Relaxed structures: AlAs0.375Sb0.625/Si0.125Ge0.75Sn0.125 on In0.42Ga0.58As(110)

Each layer is strained to the substrate's lattice, and an alloy is one quasirandom cell.

Bulk AlAs0.375Sb0.625, strained in its (110) plane (AlAs0.375Sb0.625), relaxed in r2SCAN+rVV10:
{"group": "Pm", "cell": {"a": 8.593, "b": 8.251, "c": 11.668, "beta": 90.0}, "sites": [["Al", "1a", 0.125, 0, 0.7349], ["Al", "1a", 0.1402, 0, 0.2386], ["Al", "1a", 0.6111, 0, 0.2426], ["Al", "1a", 0.6231, 0, 0.7487], ["Al", "1b", 0.1252, 0.5, 0.2483], ["Al", "1b", 0.1398, 0.5, 0.7431], ["Al", "1b", 0.6123, 0.5, 0.7571], ["Al", "1b", 0.6249, 0.5, 0.253], ["Al", "2c", 0.3771, 0.2491, 0.516], ["Al", "2c", 0.3877, 0.2363, 0.9951], ["Al", "2c", 0.8606, 0.249, 0.9854], ["Al", "2c", 0.8738, 0.2347, 0.5065], ["As", "1a", 0.3784, 0, 0.6324], ["As", "1a", 0.3797, 0, 0.1205], ["As", "1a", 0.8704, 0, 0.6335], ["As", "1b", 0.3807, 0.5, 0.6312], ["As", "2c", 0.6197, 0.2459, 0.8699], ["Sb", "1a", 0.8719, 0, 0.1226], ["Sb", "1b", 0.3789, 0.5, 0.1211], ["Sb", "1b", 0.8709, 0.5, 0.1211], ["Sb", "1b", 0.8717, 0.5, 0.6315], ["Sb", "2c", 0.1283, 0.2459, 0.8734], ["Sb", "2c", 0.1297, 0.2452, 0.3814], ["Sb", "2c", 0.6211, 0.2448, 0.3821]]}

Bulk Si0.125Ge0.75Sn0.125, strained in its (110) plane (24 Ge, 4 Si and 4 Sn atoms), relaxed in r2SCAN+rVV10:
32
Lattice="8.2505 0 0 0 11.668 0 0 0 8.0545" pbc="T T T"
Ge 6.25 4.485 0.899
Ge 4.111 5.773 0.914
Ge 4.107 11.545 0.91
Sn 0.022 0.026 1.005
Ge 1.995 4.409 0.985
Si 0.01 5.897 1.001
Ge 2.104 10.116 0.964
Ge 6.148 10.138 0.982
Sn 4.034 1.401 3.014
Sn 6.282 2.985 3.028
Si 0.006 7.285 2.997
Sn 4.123 7.279 3.042
Ge 1.96 8.763 3.029
Ge 6.295 8.756 3.034
Si 0.103 1.487 3.123
Ge 1.97 3.013 3.067
Ge 0.025 0.028 5.048
Ge 0.036 5.873 5.039
Si 2.037 4.404 5.062
Ge 6.199 4.483 5.135
Ge 4.074 5.744 5.129
Ge 2.025 10.188 5.074
Ge 6.237 10.21 5.055
Ge 4.116 11.553 5.123
Ge 4.12 1.458 7.044
Ge 0.001 1.559 6.963
Ge 2.047 2.945 7.01
Ge 6.198 2.937 7.032
Ge 4.103 7.28 7.027
Ge 2.052 8.688 7.035
Ge 6.199 8.688 7.031
Ge 0.019 7.29 7.071

A superlattice of the two layers (32 Al, 12 As, 48 Ge, 20 Sb, 8 Si and 8 Sn atoms), relaxed in r2SCAN:
128
Lattice="8.2505 0 0 0 11.668 0 0 0 33.2957" pbc="T T T"
Al 0.115 5.745 0.957
Al 4.005 5.776 0.997
Al -0.001 0.183 1.133
Al 4.122 0.21 1.126
As 2.069 4.249 1.066
Sb 6.177 4.271 1.135
Sb 2.068 10.244 1.122
Sb 6.179 10.231 1.062
Al 2.063 2.889 3.211
Sb 0.045 7.14 3.195
Sb 4.078 7.145 3.235
Al 6.187 8.656 3.171
As 0.033 1.465 3.252
As 4.09 1.462 3.263
Al 6.185 2.783 3.348
Al 2.061 8.784 3.331
Al 0.11 0.004 5.236
Al 4.014 0 5.246
As 2.061 4.247 5.313
As 6.19 4.264 5.319
Al 0.009 5.609 5.326
Al 4.117 5.601 5.339
As 2.06 10.209 5.318
Sb 6.19 10.193 5.294
Al 6.189 2.949 7.377
Al 2.061 8.831 7.369
Sb 0.032 1.426 7.458
Sb 4.093 1.424 7.472
Al 2.062 3.04 7.485
Sb 0.041 7.166 7.466
Sb 4.085 7.17 7.459
Al 6.19 8.718 7.487
Al 0.01 0.109 9.744
As 2.061 4.231 9.67
Sb 6.189 4.261 9.671
Al 0.128 5.717 9.679
Al 3.997 5.71 9.653
Sb 2.06 10.177 9.673
Sb 6.191 10.192 9.68
Al 4.117 0.104 9.765
As 0.035 1.46 11.797
As 4.093 1.461 11.821
Al 2.065 2.873 11.781
Sb 4.079 7.167 11.821
Al 6.191 8.663 11.808
Al 6.19 2.773 11.875
Sb 0.048 7.154 11.878
Al 2.063 8.799 11.928
Al 4.026 0.034 13.834
Al 0.101 11.666 13.779
As 2.079 4.212 13.885
As 6.177 4.218 13.868
Al 4.125 5.576 13.892
As 2.072 10.229 13.915
Sb 6.181 10.197 13.929
Al 0.005 5.552 13.961
Sb 0.013 1.502 15.939
Al 6.193 3.069 16.039
Sb 4.103 7.174 15.992
Al 2.07 8.842 15.982
Sb 4.111 1.445 16.092
Al 2.055 3.087 16.105
Sb 0.03 7.188 16.07
Al 6.185 8.762 16.16
Ge 6.276 4.542 18.031
Ge 2.098 10.092 18.102
Ge 1.968 4.45 18.199
Ge 4.105 5.751 18.215
Ge 6.156 10.143 18.199
Ge 4.099 11.497 18.206
Sn 0.033 -0.001 18.28
Si 0.017 5.919 18.329
Sn 4.032 1.468 20.222
Sn 6.285 3.042 20.171
Si 0.005 7.359 20.247
Ge 1.957 8.82 20.219
Si 0.104 1.552 20.329
Ge 1.967 3.069 20.277
Sn 4.127 7.359 20.261
Ge 6.3 8.822 20.273
Ge 0.022 0.086 22.258
Si 2.037 4.454 22.275
Ge 6.2 4.52 22.311
Ge 4.076 5.793 22.331
Ge 0.036 5.918 22.253
Ge 2.024 10.247 22.266
Ge 6.235 10.271 22.281
Ge 4.115 11.614 22.332
Ge 0.003 1.61 24.184
Ge 2.046 3 24.229
Ge 6.199 2.987 24.228
Ge 4.103 7.329 24.237
Ge 2.05 8.744 24.231
Ge 6.2 8.742 24.246
Ge 4.117 1.516 24.258
Ge 0.019 7.339 24.276
Ge 6.251 4.529 26.161
Ge 4.111 5.82 26.184
Ge 2.105 10.171 26.221
Ge 6.145 10.194 26.246
Ge 4.106 11.605 26.185
Sn 0.02 0.084 26.296
Ge 1.993 4.458 26.263
Si 0.009 5.945 26.254
Si 0.003 7.34 28.227
Sn 4.036 1.444 28.311
Sn 6.278 3.043 28.311
Sn 4.127 7.318 28.317
Ge 1.963 8.803 28.277
Ge 6.293 8.808 28.285
Si 0.098 1.541 28.43
Ge 1.97 3.06 28.355
Si 2.024 4.482 30.333
Ge 0.042 5.955 30.259
Ge 2.021 10.241 30.312
Ge 6.239 10.265 30.299
Ge 0.033 0.076 30.361
Ge 6.214 4.56 30.42
Ge 4.071 5.812 30.432
Ge 4.108 11.591 30.427
Ge 2.041 2.94 32.218
Ge 6.203 2.872 32.197
Ge 2.042 8.719 32.237
Ge 6.205 8.678 32.202
Ge 4.109 1.523 32.329
Ge 0.029 7.293 32.318
Ge 0.013 1.516 32.359
Ge 4.09 7.319 32.365
